Relaxed surfaces of La5B2N6 (C2/m)

Miller indices refer to the conventional cell with roughly a = 12.6 Å, b = 3.7 Å, c = 9.1 Å, beta = 106.0°. A slab's termination, or an adsorbate's site, needn't be the most stable one. Unless it was free, the lattice is the bulk crystal's, which may come from another functional.

A (100) slab with La4N2 beyond the crystal's formula (B4La14N14), relaxed in r2SCAN:
32
Lattice="3.699 0 0 0 9.0507 0 0 0 30.7695" pbc="T T F"
La 0 4.089 7.957
N 1.849 2.65 8.3
La 0 0.652 8.73
N 0 4.746 10.23
N 1.849 0.142 10.288
La 1.849 6.683 10.255
La 1.849 2.953 10.903
B 0 5.112 11.693
N 0 6.568 12.034
La 0 0.002 12.407
N 0 2.448 12.691
B 0 3.891 13.006
La 1.849 6.077 13.876
N 1.849 8.868 14.22
N 0 4.352 14.412
La 1.849 2.289 14.686
La 0 8.444 16.084
N 1.849 6.382 16.357
N 0 1.866 16.549
La 0 4.657 16.893
B 1.849 6.843 17.763
N 1.849 8.286 18.078
La 1.849 1.681 18.363
N 1.849 4.166 18.736
B 1.849 5.622 19.077
La 0 7.78 19.866
N 0 1.542 20.482
La 0 4.051 20.514
N 1.849 5.988 20.54
La 1.849 1.031 22.04
N 0 8.084 22.469
La 1.849 6.645 22.812

A (100) slab with B2La5N4 beyond the crystal's formula (B4La10N10), relaxed in r2SCAN:
24
Lattice="3.699 0 0 0 9.0507 0 0 0 26.3304" pbc="T T F"
N 1.849 3.061 8.022
La 0 4.77 7.971
La 0 1.424 8.707
B 1.849 3.448 9.495
N 1.849 4.922 9.779
La 1.849 7.339 10.338
N 1.849 0.77 10.424
B 1.849 2.218 10.783
La 0 4.35 11.641
N 0 7.148 11.956
N 1.849 2.629 12.214
La 0 0.655 12.412
La 1.849 6.712 13.918
N 0 4.738 14.117
N 1.849 0.22 14.374
La 1.849 3.018 14.689
B 0 5.149 15.547
N 0 6.598 15.906
La 0 0.028 15.993
N 0 2.446 16.552
B 0 3.92 16.835
La 1.849 5.944 17.624
N 0 4.306 18.308
La 1.849 2.597 18.359

A (100) slab with La10N6 beyond the crystal's formula (B8La30N30), relaxed in r2SCAN:
68
Lattice="3.699 0 0 0 18.1013 0 0 0 33.7915" pbc="T T F"
La 0 17.932 8.097
La 1.849 14.825 9.435
La 1.849 5.833 9.467
N 1.849 17.938 9.504
N 0 4.46 9.904
N 0 13.302 9.891
La 1.849 2.342 10.226
La 1.849 11.398 10.256
La 0 17.442 11.6
N 1.849 6.446 11.755
La 0 8.382 11.803
N 0 10.855 11.844
N 1.849 15.453 11.752
N 0 1.914 11.866
La 0 4.67 12.436
La 0 13.721 12.42
B 1.849 6.802 13.217
B 1.849 15.865 13.187
N 1.849 17.307 13.524
N 1.849 8.257 13.568
La 1.849 1.671 13.884
La 1.849 10.742 13.948
N 1.849 4.132 14.189
N 1.849 13.185 14.201
B 1.849 5.571 14.521
B 1.849 14.633 14.514
La 0 7.753 15.411
La 0 16.808 15.359
N 0 1.505 15.732
N 0 10.54 15.749
N 1.849 6.023 15.928
N 1.849 15.096 15.921
La 0 3.964 16.204
La 0 13.04 16.186
La 1.849 1.086 17.588
La 1.849 10.111 17.606
N 0 8.055 17.871
N 0 17.128 17.863
N 1.849 12.611 18.043
N 1.849 3.545 18.059
La 1.849 6.343 18.433
La 1.849 15.398 18.38
B 0 8.518 19.278
B 0 17.58 19.27
N 0 0.918 19.603
N 0 9.966 19.59
La 0 12.409 19.843
La 0 3.379 19.907
N 0 14.894 20.224
N 0 5.844 20.267
B 0 7.286 20.605
B 0 16.349 20.574
La 1.849 0.38 21.355
La 1.849 9.43 21.372
N 1.849 3.136 21.925
N 1.849 12.296 21.947
N 0 7.698 22.039
La 1.849 14.769 21.988
N 0 16.705 22.036
La 1.849 5.709 22.191
La 0 11.754 23.535
La 0 2.708 23.566
N 1.849 0.59 23.887
N 1.849 9.849 23.9
N 0 5.213 24.288
La 0 17.318 24.325
La 0 8.326 24.356
La 1.849 5.219 25.695

A (100) slab with La6N2 beyond the crystal's formula (B4La16N14), relaxed in r2SCAN:
34
Lattice="3.699 0 0 0 9.0507 0 0 0 33.7915" pbc="T T F"
La 0 8.882 8.148
La 1.849 6.146 9.379
N 1.849 8.846 9.619
La 1.849 2.19 10.286
La 0 8.349 11.641
N 1.849 6.401 11.761
N 0 2.01 11.861
La 0 4.672 12.482
B 1.849 6.812 13.204
N 1.849 8.254 13.544
La 1.849 1.671 13.936
N 1.849 4.133 14.187
B 1.849 5.582 14.521
La 0 7.743 15.384
N 0 1.489 15.74
N 1.849 6.034 15.93
La 0 3.981 16.188
La 1.849 1.069 17.603
N 0 8.067 17.861
N 1.849 3.561 18.052
La 1.849 6.357 18.407
B 0 8.518 19.271
N 0 0.916 19.605
La 0 3.379 19.855
N 0 5.846 20.248
B 0 7.288 20.588
La 1.849 0.378 21.31
N 1.849 3.04 21.93
N 0 7.7 22.03
La 1.849 5.751 22.15
La 0 2.86 23.506
N 0 5.255 24.172
La 0 7.955 24.412
La 1.849 5.219 25.643

A (100) slab with La10N8 beyond the crystal's formula (B4La20N20), relaxed in r2SCAN:
44
Lattice="3.699 0 0 0 18.1013 0 0 0 28.3644" pbc="T T F"
La 0 9.047 8.233
N 0 7.171 9.31
La 1.849 5.692 9.52
N 1.849 9.678 9.572
La 1.849 15.037 9.928
N 0 3.853 10.175
N 0 13.657 10.283
La 1.849 2.214 10.472
La 1.849 11.636 10.696
La 0 8.333 11.582
N 1.849 6.371 11.892
La 0 17.401 12.236
N 0 1.701 12.293
N 0 11.163 12.35
N 1.849 15.462 12.266
La 0 4.584 12.546
La 0 13.751 12.929
B 1.849 6.832 13.304
N 1.849 8.28 13.586
B 1.849 15.846 13.724
N 1.849 17.308 14.024
La 1.849 1.683 14.182
La 1.849 10.734 14.182
N 1.849 4.16 14.341
B 1.849 5.622 14.641
N 1.849 13.188 14.778
B 1.849 14.636 15.06
La 0 7.716 15.435
La 0 16.884 15.818
N 0 10.304 16.015
N 0 1.665 16.071
La 0 4.066 16.128
N 1.849 6.006 16.098
N 1.849 15.096 16.473
La 0 13.135 16.783
La 1.849 9.831 17.669
La 1.849 1.152 17.892
N 0 7.811 18.081
N 0 17.615 18.189
La 1.849 6.431 18.436
N 1.849 11.79 18.792
La 1.849 15.776 18.844
N 0 14.297 19.054
La 0 12.421 20.132
